Relaxed point defects in InAlP2 (Pna21)

Each is one defect in a periodic cell, named by the atoms that it adds and removes. Nearby atoms may have rearranged, and its site needn't be the most stable one. Unless it was free, the lattice is the bulk crystal's, which may come from another functional.

Si in place of one P atom (Al12In12P23Si, charge +1), loosely relaxed in r2SCAN+rVV10:
48
Lattice="-6.9142 0 6.5795 0 -8.0045 6.5795 6.9142 8.0045 6.5795" pbc="T T T"
P 0.741 0.978 2.506
In -0.551 -1.064 3.27
P -0.43 -4.943 5.525
P -3.899 0.922 5.644
P 2.971 0.901 5.679
P -0.638 -1.09 5.803
P -0.432 3.038 5.856
P 2.761 5.114 5.866
Al 0.524 -3.035 6.457
Al -2.862 -1.002 6.566
In 4.046 3.016 6.571
In 0.655 0.912 6.713
Si -0.031 -3.203 8.823
P -6.342 -3.151 8.915
P -2.985 -0.821 8.92
P 3.986 7.072 8.911
P -2.168 -4.526 9.024
P 3.767 -0.974 8.99
P 0.469 4.91 8.995
P 4.112 2.885 9.114
P 0.622 1.099 9.238
P -2.86 2.934 9.15
Al 6.375 2.977 9.776
Al -4.119 -7.237 9.923
In 2.591 -3.117 9.909
In -3.986 -2.911 9.887
In -0.656 -0.989 9.936
Al -3.983 1.01 9.891
Al 2.883 1.022 9.916
Al -0.599 3.022 9.892
In 2.852 4.975 9.882
Al -0.263 -5.27 10.165
P 3.003 0.956 12.292
P -0.494 3.111 12.251
P -4.115 -2.899 12.43
P 2.829 5.12 12.421
P -0.65 6.9 12.423
P -0.693 -1.109 12.485
In -6.297 -7.006 13.108
Al 4.014 -0.998 13.116
In 0.601 0.984 13.116
In 4.175 3.065 13.109
Al 0.584 5.003 13.132
In -2.855 -4.97 13.186
Al 0.549 -2.977 13.227
Al -2.932 -1.001 13.204
P 0.631 1.054 15.667
In -0.716 -1.044 16.453

Si in place of one P atom (Al24In24P47Si, charge -1), relaxed in r2SCAN+rVV10:
96
Lattice="-6.9142 -8.0045 -6.5795 -6.9142 8.0045 -6.5795 13.8285 0 -6.5795" pbc="T T T"
P 0.646 1.065 -17.176
Al -4.037 0.989 -16.456
Al 2.899 1.007 -16.461
In 2.841 -3.018 -16.447
In -0.61 -1.009 -16.447
P -3.953 0.895 -14.087
P 2.962 0.901 -14.087
P -0.501 3.073 -14.061
P -4.128 -2.914 -13.906
P 2.795 -2.912 -13.894
P -7.59 -1.106 -13.901
P -0.666 -1.111 -13.894
P 2.804 5.095 -13.883
Al 0.547 -3.005 -13.162
Al -9.84 -1.006 -13.172
Al -2.915 -1.016 -13.175
Al 4.002 -1.007 -13.163
In -6.319 0.988 -13.164
In 4.057 3.009 -13.158
Al 0.542 5.005 -13.183
In 4.075 -5.003 -13.15
In 0.598 0.982 -13.144
In -2.861 3 -13.148
P -6.437 -3.099 -10.804
P 0.491 -3.11 -10.793
Si 7.369 -3.127 -10.827
P -9.906 -0.911 -10.808
P -2.968 -0.909 -10.81
P 3.928 -0.891 -10.797
P 0.468 4.897 -10.805
P 7.387 4.897 -10.799
P 3.933 7.093 -10.79
P 0.635 -6.923 -10.604
P -2.795 -5.108 -10.621
P 4.085 -5.137 -10.6
P -6.246 1.093 -10.619
P 0.645 1.093 -10.594
P 7.562 1.103 -10.594
P -9.699 2.895 -10.594
P -2.817 2.898 -10.596
P 4.113 2.893 -10.603
Al -7.475 -5.021 -9.9
Al -0.553 -5.014 -9.875
Al 6.339 -5.039 -9.858
In -4.06 -3.015 -9.886
In 2.871 -3.013 -9.878
In 9.7 -3.023 -9.877
In -7.54 -0.982 -9.889
In -0.608 -1.008 -9.867
In 6.327 -1.038 -9.88
Al -4.009 0.989 -9.874
Al 2.895 0.997 -9.879
Al 9.813 0.991 -9.884
Al -7.466 2.98 -9.877
Al -0.566 2.992 -9.879
Al 6.364 2.989 -9.878
In -4.09 4.988 -9.868
In 2.837 4.983 -9.883
In -0.631 6.997 -9.876
P -3.952 -7.094 -7.505
P -7.407 -4.918 -7.548
P -0.499 -4.911 -7.507
P -3.953 0.894 -7.506
P 2.965 0.897 -7.51
P 9.884 0.899 -7.507
P -7.399 3.087 -7.507
P -0.496 3.091 -7.51
P 6.431 3.092 -7.508
P -4.113 -2.902 -7.354
P -7.592 -1.091 -7.358
P 2.792 -2.911 -7.318
P -0.669 -1.108 -7.317
P 6.236 -1.093 -7.305
P -4.131 5.096 -7.32
P -7.578 6.906 -7.315
In -6.323 -7.001 -6.567
In -2.869 -4.984 -6.557
Al -6.372 -2.995 -6.631
Al 0.544 -3.005 -6.588
Al -2.917 -1.015 -6.577
Al 4 -1.011 -6.581
Al 10.913 -1.016 -6.582
In -6.323 0.975 -6.559
In 0.601 0.982 -6.584
In 7.514 0.977 -6.578
In -2.868 3.002 -6.582
In 4.063 3 -6.589
Al -6.38 5.003 -6.587
Al 0.538 5.001 -6.59
P 0.466 -3.103 -4.218
P -2.964 -0.913 -4.211
P 3.915 -0.911 -4.212
P 0.664 1.094 -4.04
P -2.81 2.897 -4.037
In -0.618 -0.987 -3.288
Al 2.902 1.01 -3.294

Si in place of one P atom (Al24In24P47Si, atomic moments summing to 0.5 μB), loosely relaxed in r2SCAN+rVV10:
96
Lattice="-6.9142 -8.0045 -6.5795 -6.9142 8.0045 -6.5795 13.8285 0 -6.5795" pbc="T T T"
P 0.675 1.083 -17.189
Al -3.996 1.014 -16.451
Al 2.926 0.982 -16.456
In 2.856 -3.032 -16.446
In -0.605 -1.011 -16.441
P -3.938 0.905 -14.089
P 2.973 0.901 -14.085
P -0.489 3.078 -14.025
P -4.118 -2.904 -13.898
P 2.801 -2.909 -13.894
P -7.576 -1.1 -13.898
P -0.654 -1.102 -13.895
P 2.813 5.088 -13.872
In 4.079 -4.996 -13.162
Al 0.554 -3.002 -13.163
Al -9.828 -1.008 -13.177
Al -2.904 -1.007 -13.172
Al 4.011 -1.007 -13.167
In -6.309 0.994 -13.167
Al 0.551 5.022 -13.16
In 0.621 0.975 -13.123
In -2.869 3.01 -13.135
In 4.07 2.998 -13.141
P -6.431 -3.108 -10.804
P 0.491 -3.105 -10.795
Si 7.409 -3.081 -10.846
P -9.892 -0.93 -10.812
P -2.958 -0.909 -10.809
P 3.905 -0.878 -10.801
P 0.481 4.911 -10.793
P 7.403 4.893 -10.798
P 3.949 7.109 -10.794
P 0.671 -6.904 -10.601
P -2.792 -5.114 -10.62
P 4.146 -5.084 -10.605
P -6.23 1.087 -10.622
P 0.644 1.099 -10.582
P 7.549 1.086 -10.597
P -9.667 2.862 -10.608
P -2.809 2.907 -10.59
P 4.108 2.906 -10.592
Al -7.472 -5.028 -9.903
Al -0.547 -5.012 -9.875
In -4.051 -3.017 -9.898
In 2.859 -2.998 -9.865
In -7.525 -0.986 -9.899
In -0.605 -1.005 -9.857
In 6.267 -1.034 -9.853
Al -3.995 0.99 -9.875
Al 2.89 1.012 -9.866
Al 9.801 0.974 -9.876
Al -7.434 2.973 -9.872
Al -0.559 3.003 -9.872
Al 6.355 2.988 -9.869
In -4.075 4.996 -9.862
In 2.844 5 -9.868
In -0.608 7.014 -9.866
Al 6.38 -5.068 -9.788
In 9.765 -3.1 -9.837
P -3.942 -7.096 -7.506
P -7.402 -4.92 -7.545
P -0.488 -4.909 -7.509
P -3.945 0.895 -7.507
P 2.968 0.901 -7.503
P 9.885 0.902 -7.502
P -7.394 3.088 -7.504
P -0.489 3.095 -7.507
P 6.43 3.097 -7.504
P -4.098 -2.909 -7.364
P -7.585 -1.086 -7.366
P 2.795 -2.904 -7.312
P -0.665 -1.103 -7.31
P 6.239 -1.086 -7.291
P -4.12 5.096 -7.318
P -7.571 6.904 -7.317
Al -6.36 -2.986 -6.67
In -6.311 -7.003 -6.586
In -2.856 -4.988 -6.572
Al 0.545 -3.002 -6.587
Al -2.917 -1.018 -6.588
Al 4 -1.004 -6.57
Al 10.924 -1.006 -6.583
In -6.313 0.976 -6.57
In 0.603 0.987 -6.584
In 7.518 0.992 -6.57
In -2.859 3.002 -6.585
In 4.063 3.005 -6.584
Al -6.367 5.002 -6.588
Al 0.547 5.005 -6.589
P 0.479 -3.105 -4.218
P -3.002 -0.947 -4.214
P 3.936 -0.906 -4.205
P 0.656 1.079 -4.037
P -2.81 2.872 -4.038
In -0.625 -1.007 -3.29
Al 2.903 1.004 -3.294
